Relaxed structures from a DFT study of interstitial C at the (113) twin boundary in C54 TiSi2

They can include metastable forms and reference structures, such as a clean host or a free molecule. Learned potentials proposed many of the starting structures, and made any amorphous part.

A bicrystal and its third vector (CSi96Ti48), relaxed in r2SCAN:
145
Lattice="9.5151 0 0.0043 3.6002 7.5218 0.0048 0.0127 0.0119 28.583" pbc="T T T"
Si 4.846 6.026 0.622
Si 9.605 6.027 0.626
Si 2.331 2.709 0.799
Si 7.091 2.707 0.799
Si 7.169 7.117 0.986
Si 11.927 7.114 0.997
Ti 4.737 3.606 1.321
Ti 9.494 3.608 1.33
Ti 1.092 0.755 1.963
Ti 5.849 0.756 1.961
Si 2.352 4.862 2.134
Si 7.112 4.862 2.131
Si 3.526 1.892 2.765
Si 8.284 1.891 2.766
Si 4.792 5.921 3.018
Si 9.553 5.92 3.021
Si 5.928 3.07 3.508
Si 10.687 3.069 3.516
Ti 11.901 7.049 3.676
Ti 7.143 7.051 3.669
Ti 3.533 4.157 4.309
Ti 8.291 4.157 4.307
Si 1.131 0.715 4.499
Si 5.89 0.717 4.496
Si 5.933 5.317 5.126
Si 10.689 5.315 5.133
Si 3.577 1.81 5.273
Si 8.336 1.81 5.274
Si 3.598 6.423 5.847
Si 8.357 6.427 5.841
Ti 5.939 2.952 6.048
Ti 10.698 2.95 6.058
Ti 7.111 0.049 6.633
Ti 2.353 0.051 6.636
Si 3.54 4.112 6.856
Si 8.3 4.116 6.852
Si 4.711 1.202 7.421
Si 9.47 1.196 7.431
Si 5.977 5.212 7.618
Si 10.744 5.21 7.629
Si 2.403 2.314 8.187
Si 7.162 2.314 8.172
Ti 3.576 6.365 8.39
Ti 8.336 6.372 8.382
Ti 4.76 3.454 9.003
Ti 9.519 3.451 9.004
Si 7.095 0.004 9.181
Si 5.927 7.523 9.182
Si 2.353 4.619 9.824
Si 7.118 4.614 9.792
Si 4.791 1.088 9.932
Si 9.555 1.083 9.952
Si 4.802 5.723 10.524
Si 9.565 5.717 10.501
Ti 2.376 2.264 10.729
Ti 7.134 2.266 10.697
Ti 7.147 6.832 11.299
Ti 11.932 6.831 11.335
Si 9.502 3.44 11.581
Si 4.759 3.458 11.586
Si 1.19 0.477 12.117
Si 5.982 0.48 12.063
Si 7.228 4.407 12.367
Si 2.533 4.421 12.466
Si 3.743 1.519 12.648
Si 8.453 1.535 12.64
Ti 4.777 5.653 13.069
Ti 9.492 5.669 13.064
Si 7.047 6.713 13.741
Ti 5.981 2.579 13.794
Ti 10.723 2.633 13.791
Si 11.941 6.651 13.782
C 8.535 6.198 14.773
Si 3.564 1.536 14.918
Si 8.318 1.551 14.904
Si 5.956 4.807 15.117
Si 10.846 4.834 15.083
Si 5.962 0.279 15.314
Si 1.201 0.419 15.28
Ti 8.409 4.055 15.59
Ti 3.642 3.904 15.674
Ti 7.262 6.773 16.306
Ti 12.053 6.785 16.263
Si 10.786 2.67 16.444
Si 6.02 2.665 16.451
Si 4.834 5.633 17.1
Si 9.693 5.624 17.15
Si 3.573 1.628 17.336
Si 8.338 1.61 17.325
Si 2.439 4.477 17.838
Si 7.209 4.474 17.82
Ti 1.237 0.485 17.976
Ti 5.998 0.487 18
Ti 4.841 3.382 18.629
Ti 9.604 3.374 18.634
Si 12.009 6.824 18.818
Si 7.256 6.817 18.853
Si 2.447 2.219 19.452
Si 7.211 2.22 19.45
Si 4.813 5.729 19.601
Si 9.56 5.726 19.624
Si 4.785 1.112 20.173
Si 9.546 1.112 20.168
Ti 2.448 4.586 20.381
Ti 7.206 4.582 20.376
Ti 6.031 7.488 20.967
Ti 10.79 7.488 20.964
Si 4.846 3.424 21.175
Si 9.604 3.422 21.181
Si 3.676 6.342 21.748
Si 8.427 6.341 21.76
Si 2.402 2.326 21.95
Si 7.158 2.326 21.949
Si 5.98 5.227 22.503
Si 10.739 5.225 22.509
Ti 4.805 1.171 22.718
Ti 9.565 1.17 22.716
Ti 3.623 4.086 23.32
Ti 8.382 4.085 23.323
Si 2.455 0.011 23.506
Si 7.212 0.011 23.505
Si 6.024 2.92 24.131
Si 10.781 2.92 24.136
Si 3.598 6.453 24.268
Si 8.356 6.452 24.272
Si 3.578 1.817 24.845
Si 8.336 1.818 24.843
Ti 6.025 5.267 25.039
Ti 10.782 5.267 25.044
Ti 1.223 0.718 25.653
Ti 5.982 0.716 25.651
Si 3.639 4.079 25.892
Si 8.396 4.077 25.894
Si 7.177 7.076 26.436
Si 11.936 7.075 26.433
Si 5.871 3.126 26.795
Si 10.629 3.126 26.8
Si 4.666 6.005 26.943
Si 9.423 6.002 26.948
Ti 3.618 1.883 27.38
Ti 8.376 1.88 27.38
Si 1.209 0.931 28.085
Si 5.962 0.933 28.083
Ti 2.42 4.937 28.082
Ti 7.179 4.934 28.082

A bicrystal and its third vector (CSi48Ti24), relaxed in r2SCAN:
73
Lattice="4.7576 0 0.0002 -1.1574 7.5218 0.0075 0.0011 0.0287 28.6429" pbc="T T T"
Si 0.089 6.031 0.625
Si 2.332 2.714 0.801
Si 2.413 7.12 0.992
Ti -0.021 3.613 1.33
Ti 1.09 0.761 1.963
Si 2.351 4.868 2.135
Si 3.525 1.897 2.768
Si 0.036 5.927 3.02
Si 1.172 3.074 3.513
Ti 2.385 7.056 3.672
Ti 3.533 4.162 4.31
Si 1.131 0.721 4.499
Si 1.174 5.321 5.13
Si 3.577 1.816 5.276
Si 3.599 6.43 5.844
Ti 1.182 2.956 6.053
Ti 2.353 0.054 6.634
Si 3.539 4.12 6.856
Si -0.045 1.204 7.424
Si 1.219 5.214 7.619
Si 2.403 2.319 8.181
Ti 3.572 6.374 8.387
Ti 0 3.459 9.007
Si 1.174 7.53 9.186
Si 2.348 4.621 9.809
Si 0.035 1.092 9.935
Si 0.044 5.726 10.507
Ti 2.386 2.266 10.711
Ti 2.399 6.845 11.307
Si -0.004 3.448 11.595
Si 1.202 0.501 12.076
Si 2.487 4.405 12.372
Si 3.71 1.531 12.669
Ti -0.025 5.682 13.085
Ti 1.208 2.614 13.826
Si 2.303 6.725 13.753
C 3.771 6.214 14.808
Si 3.597 1.609 14.937
Si 1.209 4.834 15.158
Si 1.186 0.316 15.34
Ti 3.621 4.062 15.671
Ti 2.486 6.806 16.335
Si 1.242 2.689 16.504
Si 0.123 5.646 17.221
Si 3.547 1.658 17.381
Si 2.412 4.519 17.886
Ti 1.218 0.52 18.045
Ti 0.059 3.412 18.692
Si 2.476 6.857 18.905
Si 2.428 2.256 19.512
Si 0.025 5.761 19.689
Si 0.007 1.148 20.23
Ti 2.429 4.619 20.442
Ti 1.252 7.527 21.027
Si 0.07 3.459 21.237
Si 3.647 6.379 21.824
Si 2.381 2.364 22.01
Si 1.202 5.264 22.567
Ti 0.03 1.209 22.779
Ti 3.604 4.121 23.383
Si 2.436 0.048 23.563
Si 1.249 2.957 24.196
Si 3.581 6.487 24.335
Si 3.559 1.855 24.906
Ti 1.247 5.305 25.104
Ti 1.204 0.753 25.713
Si 3.619 4.115 25.956
Si 2.4 7.113 26.495
Si 1.098 3.162 26.852
Si -0.112 6.039 27.006
Ti 3.602 1.919 27.445
Si 1.193 0.965 28.144
Ti 2.4 4.972 28.144
